Relaxed crystal structures

BaAlSn (P3m1), relaxed in r2SCAN:
{"group": "P3m1", "cell": {"a": 4.645, "c": 5.23}, "sites": [["Ba", "1a", 0, 0, 0], ["Al", "1b", "1/3", "2/3", 0.5125], ["Sn", "1c", "2/3", "1/3", 0.4931]]}

BaAlSn (P-6m2), relaxed in r2SCAN:
{"group": "P-6m2", "cell": {"a": 4.636, "c": 10.508}, "sites": [["Ba", "1a", 0, 0, 0], ["Ba", "1b", 0, 0, 0.5], ["Al", "2h", "1/3", "2/3", 0.2808], ["Sn", "2i", "2/3", "1/3", 0.2327]]}

Ba2Al2GeSi (P-6m2), relaxed in r2SCAN:
{"group": "P-6m2", "cell": {"a": 4.327, "c": 10.426}, "sites": [["Ba", "2g", 0, 0, 0.2481], ["Al", "1c", "1/3", "2/3", 0], ["Al", "1d", "1/3", "2/3", 0.5], ["Si", "1e", "2/3", "1/3", 0], ["Ge", "1f", "2/3", "1/3", 0.5]]}

Ba2BeSi3 (P-6m2), relaxed in r2SCAN:
{"group": "P-6m2", "cell": {"a": 4.118, "c": 10.103}, "sites": [["Ba", "2g", 0, 0, 0.2433], ["Be", "1c", "1/3", "2/3", 0], ["Si", "1d", "1/3", "2/3", 0.5], ["Si", "1e", "2/3", "1/3", 0], ["Si", "1f", "2/3", "1/3", 0.5]]}

Ba2Al2GeSi (Pmm2), relaxed in r2SCAN:
{"group": "Pmm2", "cell": {"a": 4.333, "b": 5.205, "c": 7.494}, "sites": [["Ba", "1a", 0, 0, 0], ["Ba", "1c", 0.5, 0, 0.5009], ["Al", "1b", 0, 0.5, 0.3367], ["Al", "1d", 0.5, 0.5, 0.8311], ["Si", "1b", 0, 0.5, 0.6672], ["Ge", "1d", 0.5, 0.5, 0.1668]]}
